Relaxed structures: I4/mmm Ba2ZrO4(001) on Fd-3m Ge(100)

5 cells of Ba2ZrO4(001) on 5 of Ge(100), with [210] along [01-3]; the film is strained by −4.3% and −4.3% in the plane and +3.4% along its normal. The learned potential PET-MAD placed the film on the substrate, for up to three pairs of terminations. DFT then relaxed up to 6 Å on each side of the interface, with the rest of the substrate held and the rest of the film rigid, and the same atoms of each slab alone.

The interface (30 Ba, 80 Ge, 10 H, 60 O and 15 Zr atoms), relaxed in r2SCAN+rVV10:
195
Lattice="4.0008 8.0016 0 -8.0016 4.0008 0 0 0 57.6" pbc="T T F"
H -2.807 2.016 7.176
H -1.188 2.007 7.181
H -6.807 6.016 7.176
H -5.189 6.008 7.181
H -2.807 6.016 7.176
H -1.188 6.008 7.181
H 1.194 6.016 7.176
H 2.812 6.008 7.181
H -2.807 10.017 7.176
H -1.188 10.009 7.181
Ge -3.996 2.009 8.12
Ge 0.005 2.009 8.12
Ge -3.996 6.01 8.12
Ge 0.005 6.01 8.12
Ge -3.996 10.011 8.12
Ge 0.003 0.008 9.498
Ge -3.997 4.009 9.498
Ge 0.003 4.009 9.498
Ge -3.997 8.01 9.498
Ge 0.003 8.01 9.498
Ge -5.998 4.005 10.907
Ge -1.997 4.005 10.907
Ge 2.004 4.005 10.907
Ge -1.997 8.006 10.907
Ge 2.004 8.006 10.907
Ge -1.999 2.005 12.328
Ge -6 6.005 12.328
Ge -1.999 6.005 12.328
Ge 2.001 6.005 12.328
Ge -2 10.006 12.328
Ge -4.001 2 13.745
Ge 0 2 13.745
Ge -4.001 6.001 13.745
Ge 0 6.001 13.745
Ge -4.001 10.002 13.745
Ge 0 0 15.159
Ge -4.001 4.001 15.159
Ge 0 4.001 15.159
Ge -4.001 8.002 15.159
Ge 0 8.002 15.159
Ge -6.001 4.001 16.573
Ge -2 4.001 16.573
Ge 2 4.001 16.573
Ge -2 8.002 16.573
Ge 2 8.002 16.573
Ge -2 2 17.988
Ge -6.001 6.001 17.988
Ge -2 6.001 17.988
Ge 2 6.001 17.988
Ge -2 10.002 17.988
Ge -4.001 2 19.402
Ge 0 2 19.402
Ge -4.001 6.001 19.402
Ge 0 6.001 19.402
Ge -4.001 10.002 19.402
Ge 0 0 20.817
Ge -4.001 4.001 20.817
Ge 0 4.001 20.817
Ge -4.001 8.002 20.817
Ge 0 8.002 20.817
Ge -6.001 4.001 22.232
Ge -2 4.001 22.232
Ge 2 4.001 22.232
Ge -2 8.002 22.232
Ge 2 8.002 22.232
Ge -2 2 23.646
Ge -6.001 6.001 23.646
Ge -2 6.001 23.646
Ge 2 6.001 23.646
Ge -2 10.002 23.646
Ge -0.006 1.918 25.044
Ge 0.008 6.09 25.041
Ge -4.018 2.065 25.069
Ge -4.001 5.99 25.101
Ge -3.986 9.927 25.058
Ge 0.01 4.007 26.309
Ge 0.032 8.092 26.507
Ge -3.999 11.902 26.48
Ge -4.038 4.026 26.582
Ge -3.947 7.959 26.562
Ge 1.959 4.134 27.845
Ge -1.93 3.918 27.855
Ge 2.028 7.995 27.924
Ge -6.044 3.876 28.059
Ge -1.964 8.157 28.05
Ge 1.02 2.047 28.667
Ge -1.012 6.01 28.706
Ge -1.39 1.999 29.325
Ge 1.44 6.015 29.347
Ge -2.775 9.985 29.693
O -1.9 10.038 31.266
Ba -0.103 3.996 32.066
Ba -5.715 4.768 32.156
Ba -2.499 7.2 32.159
Ba 0.703 9.573 32.185
O -0.457 1.236 32.327
O -2.816 4.538 32.278
Ba 2.991 6.443 32.294
O 0.243 6.739 32.324
O -5.419 7.439 32.286
O -3.653 8.843 34.045
O -4.569 3.141 34.063
O -0.967 8.436 34.148
O -3.26 11.556 34.19
Zr -2.933 4.374 34.317
Zr -5.294 7.609 34.32
Zr -0.477 1.194 34.36
Zr 0.242 6.807 34.375
O 1.886 7.998 34.433
O -1.731 2.77 34.468
O 1.517 5.233 34.454
O -4.112 5.994 34.52
O 1.103 2.42 34.598
O -1.332 5.575 34.581
Zr -2.112 9.992 34.645
Ba -0.112 3.994 36.453
Ba -5.7 4.906 36.523
Ba 2.981 6.407 36.518
Ba -2.535 7.074 36.529
Ba 0.804 9.591 36.517
O -0.487 1.107 36.615
O -3.026 4.306 36.598
O 0.257 6.884 36.605
O -5.195 7.689 36.596
O -2.111 9.983 36.619
O -0.111 3.989 39.201
O -5.712 4.79 39.201
O 3.09 6.39 39.201
O -2.511 7.19 39.201
O 0.689 9.59 39.201
Ba -0.509 1.192 39.288
Ba -2.909 4.392 39.288
Ba 0.291 6.793 39.288
Ba -5.31 7.593 39.288
Ba -2.109 9.993 39.288
O 1.089 2.39 41.367
O -1.708 2.786 41.373
O -4.512 3.19 41.367
Zr -0.11 3.99 41.369
Zr -5.711 4.791 41.369
O 1.493 5.187 41.373
O -1.311 5.59 41.367
O -4.108 5.987 41.373
Zr 3.091 6.391 41.369
Zr -2.51 7.191 41.369
O 1.889 7.991 41.367
O -0.908 8.387 41.373
O -3.712 8.791 41.367
Zr 0.69 9.592 41.369
O -3.308 11.588 41.373
Ba -0.509 1.192 43.45
O -0.111 3.991 43.54
Ba -2.909 4.392 43.45
O -5.712 4.791 43.54
O 3.09 6.391 43.54
Ba 0.291 6.793 43.45
O -2.511 7.191 43.54
Ba -5.31 7.593 43.45
O 0.69 9.592 43.54
Ba -2.109 9.993 43.45
O -0.511 1.194 46.12
O -2.911 4.394 46.12
O 0.289 6.795 46.12
O -5.312 7.595 46.12
O -2.111 9.996 46.12
Ba -0.111 3.993 46.214
Ba -5.712 4.793 46.214
Ba 3.09 6.393 46.214
Ba -2.511 7.193 46.214
Ba 0.69 9.594 46.214
Zr -0.512 1.19 48.309
O 1.086 2.39 48.316
O -1.729 2.779 48.302
O -4.515 3.19 48.316
Zr -2.912 4.391 48.309
O 1.472 5.18 48.302
O -1.315 5.591 48.316
O -4.129 5.98 48.302
Zr 0.288 6.791 48.309
Zr -5.313 7.592 48.309
O 1.886 7.991 48.316
O -0.929 8.38 48.302
O -3.715 8.791 48.316
Zr -2.112 9.992 48.309
O -3.329 11.581 48.302
O -0.511 1.19 50.428
Ba -0.105 3.994 50.37
O -2.912 4.391 50.428
Ba -5.707 4.794 50.37
Ba 3.095 6.395 50.37
O 0.289 6.791 50.428
Ba -2.506 7.195 50.37
O -5.312 7.591 50.428
Ba 0.695 9.595 50.37
O -2.111 9.992 50.428

The strained slab of I4/mmm Ba2ZrO4(001) alone (30 Ba, 60 O and 15 Zr atoms), relaxed in r2SCAN+rVV10:
105
Lattice="4.0008 8.0016 0 -8.0016 4.0008 0 0 0 32" pbc="T T F"
O -0.487 1.174 6.942
O -2.887 4.375 6.942
O 0.313 6.775 6.942
O -5.288 7.575 6.942
O -2.087 9.976 6.942
Ba -0.083 3.982 6.999
Ba -5.684 4.782 6.999
Ba 3.118 6.382 6.999
Ba -2.484 7.183 6.999
Ba 0.717 9.583 6.999
Zr -0.485 1.178 9.06
O 1.118 2.373 9.059
O -1.689 2.775 9.061
O -4.483 3.173 9.059
Zr -2.886 4.379 9.06
O 1.512 5.176 9.061
O -1.283 5.573 9.059
O -4.089 5.976 9.061
Zr 0.315 6.779 9.06
Zr -5.287 7.579 9.06
O 1.918 7.974 9.059
O -0.889 8.376 9.061
O -3.683 8.774 9.059
Zr -2.086 9.98 9.06
O -3.289 11.577 9.061
O -0.488 1.178 11.249
Ba -0.085 3.981 11.156
O -2.888 4.379 11.249
Ba -5.686 4.781 11.156
Ba 3.116 6.381 11.156
O 0.312 6.779 11.249
Ba -2.485 7.181 11.156
O -5.289 7.58 11.249
Ba 0.716 9.582 11.156
O -2.088 9.98 11.249
O -0.087 3.977 13.831
O -5.688 4.777 13.831
O 3.114 6.377 13.831
O -2.487 7.177 13.831
O 0.713 9.578 13.831
Ba -0.485 1.179 13.918
Ba -2.885 4.379 13.918
Ba 0.315 6.78 13.918
Ba -5.286 7.58 13.918
Ba -2.085 9.98 13.918
O 1.113 2.377 15.997
O -1.684 2.773 16.003
O -4.488 3.177 15.997
Zr -0.086 3.978 15.999
Zr -5.687 4.778 15.999
O 1.517 5.174 16.003
O -1.287 5.577 15.997
O -4.085 5.974 16.003
Zr 3.115 6.378 15.999
Zr -2.487 7.178 15.999
O 1.913 7.978 15.997
O -0.884 8.375 16.003
O -3.688 8.778 15.997
Zr 0.714 9.579 15.999
O -3.284 11.575 16.003
Ba -0.485 1.179 18.08
Ba -2.886 4.379 18.08
Ba 0.315 6.78 18.08
Ba -5.286 7.58 18.08
Ba -2.085 9.98 18.08
O -0.087 3.978 18.17
O -5.688 4.778 18.17
O 3.114 6.378 18.17
O -2.487 7.178 18.17
O 0.714 9.579 18.17
O -0.487 1.181 20.75
Ba -0.087 3.98 20.844
O -2.888 4.382 20.75
Ba -5.688 4.78 20.844
Ba 3.114 6.38 20.844
O 0.313 6.782 20.75
Ba -2.487 7.18 20.844
O -5.288 7.582 20.75
Ba 0.714 9.581 20.844
O -2.087 9.983 20.75
Zr -0.488 1.177 22.939
O 1.11 2.377 22.946
O -1.705 2.766 22.932
O -4.491 3.177 22.946
Zr -2.888 4.378 22.939
O 1.496 5.167 22.932
O -1.291 5.578 22.946
O -4.105 5.967 22.932
Zr 0.312 6.779 22.939
Zr -5.289 7.579 22.939
O 1.91 7.978 22.946
O -0.905 8.368 22.932
O -3.691 8.778 22.946
Zr -2.088 9.979 22.939
O -3.305 11.568 22.932
Ba -0.081 3.981 25
Ba -5.683 4.782 25
Ba 3.119 6.382 25
Ba -2.482 7.182 25
Ba 0.719 9.582 25
O -0.487 1.177 25.058
O -2.888 4.378 25.058
O 0.313 6.778 25.058
O -5.288 7.578 25.058
O -2.088 9.979 25.058
